Relaxed crystal structures

MgNiPt5Au3 (C2/m), relaxed in r2SCAN:
{"group": "C2/m", "cell": {"a": 9.68, "b": 5.61, "c": 11.967, "beta": 106.15}, "sites": [["Ni", "2a", 0, 0, 0], ["Ni", "2b", 0, 0.5, 0], ["Pt", "4e", 0.25, 0.25, 0], ["Mg", "4i", 0.3915, 0, 0.1944], ["Pt", "4i", 0.8927, 0, 0.1888], ["Pt", "8j", 0.1362, 0.251, 0.1833], ["Pt", "4i", 0.7907, 0, 0.3835], ["Au", "4i", 0.2948, 0, 0.397], ["Au", "8j", 0.0454, 0.2489, 0.3945]]}

MgNiIr4Zn2 (Pmm2), relaxed in r2SCAN:
{"group": "Pmm2", "cell": {"a": 2.753, "b": 8.428, "c": 4.759}, "sites": [["Mg", "1a", 0, 0, 0], ["Ni", "1c", 0.5, 0, 0.5098], ["Zn", "1b", 0, 0.5, 0.0208], ["Zn", "1d", 0.5, 0.5, 0.5022], ["Ir", "2g", 0, 0.2458, 0.355], ["Ir", "2h", 0.5, 0.256, 0.8386]]}

MgNiPt5Au3 (Pmm2), relaxed in r2SCAN:
{"group": "Pmm2", "cell": {"a": 3.982, "b": 3.943, "c": 19.754}, "sites": [["Ni", "1a", 0, 0, 0.0001], ["Ni", "1d", 0.5, 0.5, 0], ["Pt", "1b", 0, 0.5, 0.0846], ["Pt", "1c", 0.5, 0, 0.0855], ["Mg", "1a", 0, 0, 0.1858], ["Pt", "1d", 0.5, 0.5, 0.1856], ["Au", "1b", 0, 0.5, 0.2877], ["Pt", "1c", 0.5, 0, 0.2852], ["Au", "1a", 0, 0, 0.3969], ["Au", "1d", 0.5, 0.5, 0.3934], ["Pt", "1b", 0, 0.5, 0.5027], ["Au", "1c", 0.5, 0, 0.5023], ["Au", "1a", 0, 0, 0.6088], ["Au", "1d", 0.5, 0.5, 0.6116], ["Pt", "1b", 0, 0.5, 0.716], ["Pt", "1c", 0.5, 0, 0.7175], ["Mg", "1a", 0, 0, 0.814], ["Pt", "1d", 0.5, 0.5, 0.8146], ["Pt", "1b", 0, 0.5, 0.9148], ["Pt", "1c", 0.5, 0, 0.9144]]}

Mg2Ni4Ir9Cu5 (R3m), relaxed in r2SCAN:
{"group": "R3m", "cell": {"a": 5.339, "c": 31.875}, "sites": [["Cu", "3a", 0, 0, 0], ["Cu", "9b", 0.4962, 0.5038, -0.0002], ["Ni", "3a", 0, 0, 0.3992], ["Ir", "9b", 0.4985, 0.5015, 0.3997], ["Mg", "3a", 0, 0, 0.8043], ["Ir", "9b", 0.5027, 0.4973, 0.8011], ["Mg", "3a", 0, 0, 0.2045], ["Ir", "9b", 0.4991, 0.5009, 0.2069], ["Cu", "3a", 0, 0, 0.6059], ["Ni", "9b", 0.4963, 0.5037, 0.6049]]}

MgNiIr4Zn2 (Pmn21), relaxed in r2SCAN:
{"group": "Pmn2_1", "cell": {"a": 2.737, "b": 16.925, "c": 4.731}, "sites": [["Ni", "2a", 0, -0.0015, 0.3333], ["Zn", "2a", 0, 0.1134, 0.0037], ["Zn", "2a", 0, 0.8876, -0.0051], ["Ir", "2a", 0, 0.2412, 0.335], ["Ir", "2a", 0, 0.7624, 0.3275], ["Mg", "2a", 0, 0.3683, -0.0095], ["Ir", "2a", 0, 0.6292, 0.0016], ["Ir", "2a", 0, 0.4968, 0.3188]]}

Mg2Ni2Ir11Cu3Zn2 (Pmm2), relaxed in r2SCAN:
{"group": "Pmm2", "cell": {"a": 2.711, "b": 21.316, "c": 4.698}, "sites": [["Ni", "1a", 0, 0, 0.6667], ["Ni", "1c", 0.5, 0, 0.1441], ["Cu", "2g", 0, 0.0914, -0.0059], ["Zn", "2h", 0.5, 0.0895, 0.4863], ["Ir", "2g", 0, 0.1921, 0.3189], ["Ir", "2h", 0.5, 0.1901, 0.8193], ["Mg", "2g", 0, 0.295, 0.9892], ["Ir", "2h", 0.5, 0.2944, 0.4991], ["Ir", "2g", 0, 0.3954, 0.3279], ["Ir", "2h", 0.5, 0.4012, 0.8182], ["Ir", "1b", 0, 0.5, 0.0096], ["Cu", "1d", 0.5, 0.5, 0.4939]]}

MgNiIr5CdB2 (Cmmm), relaxed in r2SCAN+U:
{"group": "Cmmm", "cell": {"a": 12.848, "b": 14.379, "c": 2.836}, "sites": [["Mg", "4g", 0.1782, 0, 0], ["Cd", "4i", 0, 0.3131, 0], ["Ir", "4e", 0.25, 0.25, 0], ["Ni", "2d", 0, 0, 0.5], ["Ni", "2c", 0.5, 0, 0.5], ["Ir", "8q", 0.1119, 0.1501, 0.5], ["Ir", "8q", 0.1771, 0.4008, 0.5], ["B", "4i", 0, 0.1113, 0], ["B", "4g", 0.3801, 0, 0]]}

MgNiIr5CdB2 (Cmmm), relaxed in r2SCAN:
{"group": "Cmmm", "cell": {"a": 13.185, "b": 13.555, "c": 2.893}, "sites": [["Mg", "4g", 0.1751, 0, 0], ["Cd", "4i", 0, 0.3206, 0], ["Ni", "4e", 0.25, 0.25, 0], ["Ir", "2d", 0, 0, 0.5], ["Ir", "2c", 0.5, 0, 0.5], ["Ir", "8q", 0.1109, 0.1711, 0.5], ["Ir", "8q", 0.1842, 0.395, 0.5], ["B", "4i", 0, 0.1243, 0], ["B", "4g", 0.3709, 0, 0]]}

MgNiIr5CdB2 (P2/m), relaxed in HSE06:
{"group": "P2/m", "cell": {"a": 9.992, "b": 2.826, "c": 9.263, "beta": 92.68}, "sites": [["Mg", "2m", 0.144, 0, 0.2162], ["Cd", "2m", 0.6443, 0, 0.2833], ["Ni", "1c", 0, 0, 0.5], ["Ir", "1d", 0.5, 0, 0], ["Ir", "1b", 0, 0.5, 0], ["Ni", "1h", 0.5, 0.5, 0.5], ["Ir", "2n", 0.9014, 0.5, 0.2834], ["Ir", "2n", 0.2677, 0.5, 0.973], ["Ir", "2n", 0.7696, 0.5, 0.5293], ["Ir", "2n", 0.6078, 0.5, 0.7747], ["B", "2m", 0.877, 0, 0.1136], ["B", "2m", 0.3627, 0, 0.3893]]}

MgNiIr5CdB2 (Cmmm), relaxed in HSE06:
{"group": "Cmmm", "cell": {"a": 13.188, "b": 13.579, "c": 2.884}, "sites": [["Mg", "4g", 0.1752, 0, 0], ["Ni", "4e", 0.25, 0.25, 0], ["Ir", "2c", 0.5, 0, 0.5], ["Ir", "2d", 0, 0, 0.5], ["Ir", "8q", 0.1094, 0.1707, 0.5], ["Ir", "8q", 0.1832, 0.396, 0.5], ["Cd", "4i", 0, 0.3208, 0], ["B", "4g", 0.3712, 0, 0], ["B", "4i", 0, 0.1236, 0]]}

MgNiIr5CdB2 (P2/m), relaxed in r2SCAN:
{"group": "P2/m", "cell": {"a": 9.695, "b": 8.625, "c": 9.338, "beta": 91.9}, "sites": [["Mg", "2m", 0.1541, 0, 0.1989], ["Mg", "4o", 0.156, 0.334, 0.1987], ["Cd", "2m", 0.6601, 0, 0.3009], ["Cd", "4o", 0.6581, 0.3348, 0.301], ["Ni", "1c", 0, 0, 0.5], ["Ni", "2k", 0, 0.3358, 0.5], ["Ir", "1d", 0.5, 0, 0], ["Ni", "2j", 0.5, 0.3196, 0], ["Ir", "1b", 0, 0.5, 0], ["Ir", "2i", 0, 0.167, 0], ["Ni", "1h", 0.5, 0.5, 0.5], ["Ir", "2l", 0.5, 0.1711, 0.5], ["Ir", "2n", 0.9189, 0.5, 0.2856], ["Ir", "4o", 0.9213, 0.1674, 0.2852], ["Ir", "2n", 0.2781, 0.5, 0.9578], ["Ir", "4o", 0.2725, 0.1678, 0.9545], ["Ir", "2n", 0.7794, 0.5, 0.551], ["Ir", "4o", 0.7861, 0.1679, 0.5531], ["Ir", "2n", 0.5943, 0.5, 0.7836], ["Ir", "4o", 0.6019, 0.1671, 0.7835], ["B", "2m", 0.8776, 0, 0.121], ["B", "4o", 0.875, 0.3357, 0.1205], ["B", "2m", 0.3607, 0, 0.3794], ["B", "4o", 0.3668, 0.3355, 0.3802]]}

MgNiIr5CdB2 (P42/mnm), relaxed in r2SCAN:
{"group": "P4_2/mnm", "cell": {"a": 9.446, "c": 5.792}, "sites": [["Mg", "4f", 0.1769, 0.1769, 0], ["Cd", "4g", 0.3221, 0.6779, 0], ["Ni", "4c", 0, 0.5, 0], ["Ir", "4e", 0, 0, 0.2508], ["Ir", "16k", 0.286, 0.9311, 0.2494], ["B", "4g", 0.1232, 0.8768, 0], ["B", "4f", 0.3694, 0.3694, 0]]}

MgNiIr5CdB2 (P2/m), relaxed in r2SCAN:
{"group": "P2/m", "cell": {"a": 9.948, "b": 2.816, "c": 9.318, "beta": 90.04}, "sites": [["Mg", "2m", 0.1434, 0, 0.2286], ["Cd", "2m", 0.6421, 0, 0.273], ["Ir", "1c", 0, 0, 0.5], ["Ir", "1d", 0.5, 0, 0], ["Ni", "1b", 0, 0.5, 0], ["Ni", "1h", 0.5, 0.5, 0.5], ["Ir", "2n", 0.9019, 0.5, 0.2677], ["Ir", "2n", 0.2587, 0.5, 0.9885], ["Ir", "2n", 0.7638, 0.5, 0.5141], ["Ir", "2n", 0.6084, 0.5, 0.77], ["B", "2m", 0.8782, 0, 0.0992], ["B", "2m", 0.3708, 0, 0.3972]]}
